Relaxed point defects in Tc2CoTiV2 (P42/mmc)

Each is one defect in a periodic cell, named by the atoms that it adds and removes. Nearby atoms may have rearranged, and its site needn't be the most stable one. Unless it was free, the lattice is the bulk crystal's, which may come from another functional.

One Ti vacancy (Co16Tc32Ti15V32, net moment 19.7 μB), relaxed in r2SCAN:
95
Lattice="9.5539 0 0 0 9.5539 0 0 0 14.304" pbc="T T T"
Tc 2.401 1.18 0.018
Tc 7.153 1.18 0.018
Tc 0 2.375 0.039
Tc 4.777 2.388 -0.001
Tc 0 7.179 0.039
Tc 4.777 7.166 -0.001
Tc 2.401 8.374 0.018
Tc 7.153 8.374 0.018
Ti 4.777 0 1.296
Ti 0 4.777 1.272
Ti 4.777 4.777 1.279
Co 2.344 0 2.357
Co 7.21 0 2.357
V 1.205 2.371 2.413
V 3.575 2.394 2.422
V 5.979 2.394 2.422
V 8.349 2.371 2.413
Co 2.388 4.777 2.41
Co 7.165 4.777 2.41
V 1.205 7.183 2.413
V 3.575 7.16 2.422
V 5.979 7.16 2.422
V 8.349 7.183 2.413
Tc 0 0 3.317
Tc 4.777 0 3.579
Tc 0 4.777 3.566
Tc 4.777 4.777 3.571
V 2.375 1.197 4.7
V 7.179 1.197 4.7
Co 0 2.382 4.715
Co 4.777 2.387 4.735
V 2.386 3.567 4.719
V 7.168 3.567 4.719
V 2.386 5.987 4.719
V 7.168 5.987 4.719
Co 0 7.172 4.715
Co 4.777 7.167 4.735
V 2.375 8.356 4.7
V 7.179 8.356 4.7
Ti 0 0 5.775
Ti 4.777 0 5.863
Ti 0 4.777 5.86
Ti 4.777 4.777 5.864
Tc 2.386 0 7.136
Tc 7.168 0 7.136
Tc 1.176 2.381 7.137
Tc 3.596 2.388 7.147
Tc 5.958 2.388 7.147
Tc 8.377 2.381 7.137
Tc 1.176 7.173 7.137
Tc 3.596 7.166 7.147
Tc 5.958 7.166 7.147
Tc 8.377 7.173 7.137
Tc 2.385 4.777 7.15
Tc 7.169 4.777 7.15
Ti 0 0 8.44
Ti 4.777 0 8.437
Ti 0 4.777 8.438
Ti 4.777 4.777 8.433
V 2.379 1.199 9.578
V 7.175 1.199 9.578
Co 0 2.381 9.576
Co 4.777 2.387 9.565
V 2.386 3.569 9.58
V 7.168 3.569 9.58
V 2.386 5.985 9.58
V 7.168 5.985 9.58
Co 0 7.173 9.576
Co 4.777 7.167 9.565
V 2.379 8.355 9.578
V 7.175 8.355 9.578
Tc 4.777 0 10.733
Tc 0 4.777 10.733
Tc 4.777 4.777 10.725
Tc 0 0 10.813
Co 2.371 0 11.906
Co 7.183 0 11.906
V 1.197 2.363 11.9
V 3.566 2.387 11.882
V 5.988 2.387 11.882
V 8.357 2.363 11.9
Co 2.385 4.777 11.895
Co 7.169 4.777 11.895
V 1.197 7.191 11.9
V 3.566 7.167 11.882
V 5.988 7.167 11.882
V 8.357 7.191 11.9
Ti 4.777 0 13.021
Ti 0 4.777 13.022
Ti 4.777 4.777 13.014
Ti 0 0 13.271
Tc 2.397 3.599 14.302
Tc 7.157 3.599 14.302
Tc 2.397 5.955 14.302
Tc 7.157 5.955 14.302

One V vacancy (Co16Tc32Ti16V31, net moment 17.4 μB), relaxed in r2SCAN:
95
Lattice="9.5539 0 0 0 9.5539 0 0 0 14.304" pbc="T T T"
Tc 2.413 1.175 0.043
Tc 7.155 1.172 0.045
Tc 4.785 2.353 0.048
Tc 4.787 7.194 0.045
Tc 2.414 8.376 0.043
Tc 7.156 8.376 0.044
Ti 4.788 4.771 1.244
Ti 0.011 4.776 1.265
Ti 0.002 9.551 1.269
Ti 4.794 9.547 2.192
Co 7.237 -0.001 2.392
V 1.196 2.384 2.402
V 8.373 2.391 2.402
V 3.559 2.451 2.427
V 6.026 2.459 2.411
Co 2.394 4.771 2.397
Co 7.183 4.777 2.394
V 3.557 7.084 2.411
V 6.021 7.092 2.418
V 1.203 7.157 2.403
V 8.374 7.165 2.409
Co 2.332 9.534 2.378
Tc 0.013 4.778 3.563
Tc 4.787 4.78 3.554
Tc 0.003 9.549 3.566
Tc 2.415 1.202 4.659
V 7.183 1.206 4.681
Co 0.002 2.39 4.724
Co 4.812 2.366 4.669
V 2.402 3.585 4.713
V 7.18 3.571 4.717
V 2.399 5.984 4.721
V 7.182 5.983 4.714
Co 0.015 7.169 4.726
Co 4.785 7.206 4.671
V 2.4 8.342 4.663
V 7.18 8.344 4.678
Ti 4.786 0.002 5.591
Ti 4.794 4.786 5.845
Ti 0.014 0.001 5.854
Ti 0.013 4.78 5.859
Tc 7.15 0.001 7.103
Tc 1.185 2.387 7.144
Tc 3.618 2.383 7.108
Tc 5.96 2.374 7.115
Tc 8.381 2.383 7.145
Tc 2.406 4.779 7.138
Tc 7.173 4.778 7.139
Tc 1.193 7.169 7.136
Tc 3.616 7.181 7.105
Tc 5.962 7.182 7.108
Tc 8.383 7.171 7.137
Tc 2.427 9.542 7.122
Ti 4.784 0.001 8.382
Ti 0.01 4.775 8.423
Ti 4.788 4.779 8.418
Ti 0.012 9.552 8.424
V 2.41 1.197 9.552
V 7.163 1.195 9.561
Co 0.009 2.382 9.56
Co 4.789 2.376 9.564
V 2.401 3.565 9.558
V 7.172 3.567 9.564
V 2.401 5.983 9.563
V 7.173 5.988 9.561
Co 0.013 7.168 9.557
Co 4.784 7.177 9.559
V 2.41 8.359 9.566
V 7.164 8.357 9.559
Tc 0.009 4.775 10.714
Tc 4.788 4.777 10.709
Tc 0.009 9.552 10.727
Tc 4.785 -0.001 10.764
V 1.222 2.381 11.876
V 3.594 2.363 11.891
V 5.981 2.362 11.893
V 8.35 2.383 11.878
Co 2.404 4.775 11.875
Co 7.169 4.777 11.876
V 1.223 7.166 11.877
V 3.593 7.186 11.892
V 5.981 7.188 11.892
V 8.351 7.167 11.876
Co 2.411 9.552 11.894
Co 7.16 9.552 11.896
Ti 0.01 4.774 13.004
Ti 4.786 4.774 12.998
Ti 0.009 9.551 13.02
Ti 4.783 9.552 13.206
Tc 0.006 2.386 14.285
Tc 2.396 3.594 14.286
Tc 7.176 3.595 14.287
Tc 2.397 5.954 14.282
Tc 7.177 5.956 14.286
Tc 0.008 7.162 14.285

One Tc vacancy (Co16Tc31Ti16V32, net moment 16.6 μB), relaxed in r2SCAN:
95
Lattice="9.5539 0 0 0 9.5539 0 0 0 14.304" pbc="T T T"
Tc 2.372 1.174 0.044
Tc 7.182 1.174 0.044
Tc 4.777 2.384 -0.001
Tc 4.777 7.169 -0.001
Tc 2.372 8.38 0.044
Tc 7.182 8.38 0.044
Tc 0 2.356 0.051
Tc 0 7.198 0.051
Ti 4.777 0 1.295
Ti 0 4.777 1.271
Ti 4.777 4.777 1.279
Ti 0 0 1.76
Co 2.398 0 2.436
Co 7.156 0 2.436
V 1.227 2.433 2.445
V 3.58 2.392 2.421
V 5.974 2.392 2.421
V 8.327 2.433 2.445
Co 2.391 4.777 2.412
Co 7.163 4.777 2.412
V 1.227 7.121 2.445
V 8.327 7.121 2.445
V 3.58 7.162 2.421
V 5.974 7.162 2.421
Tc 4.777 0 3.591
Tc 0 4.777 3.561
Tc 4.777 4.777 3.576
V 2.433 1.227 4.707
V 7.121 1.227 4.707
Co 0 2.398 4.716
Co 4.777 2.391 4.74
V 2.392 3.58 4.731
V 7.162 3.58 4.731
V 2.392 5.974 4.731
V 7.162 5.974 4.731
Co 0 7.156 4.716
Co 4.777 7.163 4.74
V 2.433 8.327 4.707
V 7.121 8.327 4.707
Ti 0 0 5.392
Ti 4.777 0 5.881
Ti 0 4.777 5.857
Ti 4.777 4.777 5.873
Tc 2.356 0 7.101
Tc 7.198 0 7.101
Tc 1.174 2.372 7.108
Tc 8.38 2.372 7.108
Tc 1.174 7.182 7.108
Tc 8.38 7.182 7.108
Tc 3.596 2.386 7.154
Tc 5.958 2.386 7.154
Tc 2.384 4.777 7.153
Tc 7.169 4.777 7.153
Tc 3.596 7.168 7.154
Tc 5.958 7.168 7.154
Ti 0 0 8.319
Ti 4.777 0 8.442
Ti 0 4.777 8.425
Ti 4.777 4.777 8.437
V 2.371 1.194 9.563
V 7.183 1.194 9.563
Co 0 2.375 9.559
Co 4.777 2.383 9.568
V 2.386 3.565 9.569
V 7.168 3.565 9.569
V 2.386 5.989 9.569
V 7.168 5.989 9.569
Co 0 7.178 9.559
Co 4.777 7.171 9.568
V 2.371 8.36 9.563
V 7.183 8.36 9.563
Tc 0 0 10.728
Tc 4.777 0 10.737
Tc 0 4.777 10.719
Tc 4.777 4.777 10.728
Co 2.375 0 11.897
Co 7.178 0 11.897
V 1.194 2.371 11.893
V 3.565 2.386 11.887
V 5.989 2.386 11.887
V 8.36 2.371 11.893
Co 2.383 4.777 11.888
Co 7.171 4.777 11.888
V 1.194 7.183 11.893
V 3.565 7.168 11.887
V 5.989 7.168 11.887
V 8.36 7.183 11.893
Ti 4.777 0 13.031
Ti 0 4.777 13.014
Ti 4.777 4.777 13.02
Ti 0 0 13.137
Tc 2.386 3.596 14.302
Tc 7.168 3.596 14.302
Tc 2.386 5.958 14.302
Tc 7.168 5.958 14.302

One Co vacancy (Co15Tc32Ti16V32, net moment 15.8 μB), relaxed in r2SCAN:
95
Lattice="9.5539 0 0 0 9.5539 0 0 0 14.304" pbc="T T T"
Tc 0 2.418 0.03
Tc 2.375 3.602 0.042
Tc 7.18 3.602 0.042
Tc 2.374 5.951 0.048
Tc 7.181 5.951 0.048
Tc 0 7.125 0.058
Ti 0 9.539 1.238
Ti 4.777 4.779 1.274
Ti 4.777 9.55 1.268
Ti 0 4.749 2.328
V 1.26 2.297 2.367
V 8.295 2.297 2.367
V 3.601 2.389 2.4
V 5.954 2.389 2.4
Co 2.46 4.78 2.384
Co 7.094 4.78 2.384
V 1.228 7.228 2.425
V 3.585 7.164 2.414
V 5.97 7.164 2.414
V 8.326 7.228 2.425
Co 2.397 9.546 2.393
Co 7.158 9.546 2.393
Tc 0 0.006 3.563
Tc 4.777 4.775 3.575
Tc 4.777 9.552 3.569
V 2.418 1.199 4.71
V 7.137 1.199 4.71
Co 4.777 2.391 4.735
Tc 0 2.461 4.686
V 2.382 3.586 4.665
V 7.173 3.586 4.665
V 2.394 6.003 4.687
V 7.161 6.003 4.687
Co 0 7.134 4.671
Co 4.777 7.163 4.73
V 2.395 8.348 4.716
V 7.16 8.348 4.716
Ti 0 4.88 5.646
Ti 4.777 4.781 5.858
Ti 0 9.488 5.861
Ti 4.777 9.546 5.867
Tc 2.387 0.004 7.147
Tc 7.167 0.004 7.147
Tc 1.181 2.408 7.124
Tc 3.594 2.398 7.14
Tc 5.96 2.398 7.14
Tc 8.374 2.408 7.124
Tc 2.375 4.784 7.115
Tc 7.18 4.784 7.115
Tc 1.179 7.155 7.139
Tc 3.596 7.166 7.148
Tc 5.959 7.166 7.148
Tc 8.376 7.155 7.139
Ti 0 0.013 8.426
Ti 4.777 0.007 8.429
Ti 0 4.768 8.403
Ti 4.777 4.776 8.428
V 2.387 1.212 9.566
V 7.168 1.212 9.566
Co 0 2.403 9.565
Co 4.777 2.394 9.563
V 2.378 3.582 9.567
V 7.176 3.582 9.567
V 2.378 5.975 9.574
V 7.177 5.975 9.574
Co 0 7.155 9.565
Co 4.777 7.163 9.561
V 2.386 8.346 9.573
V 7.168 8.346 9.573
Tc 0 0.002 10.714
Tc 4.777 0.001 10.719
Tc 4.777 4.777 10.733
Tc 0 4.776 10.773
V 1.194 2.412 11.893
V 3.565 2.392 11.879
V 5.99 2.392 11.879
V 8.361 2.412 11.893
Co 2.376 4.777 11.901
Co 7.179 4.777 11.901
V 1.194 7.14 11.901
V 8.36 7.14 11.901
V 3.565 7.161 11.883
V 5.99 7.161 11.883
Co 2.383 9.552 11.88
Co 7.172 9.552 11.88
Ti 4.777 4.776 13.024
Ti 0 9.551 12.999
Ti 4.777 9.551 13.008
Ti 0 4.777 13.219
Tc 2.393 1.177 14.281
Tc 7.162 1.177 14.281
Tc 4.777 2.385 14.283
Tc 4.777 7.164 14.292
Tc 2.391 8.371 14.29
Tc 7.164 8.371 14.29
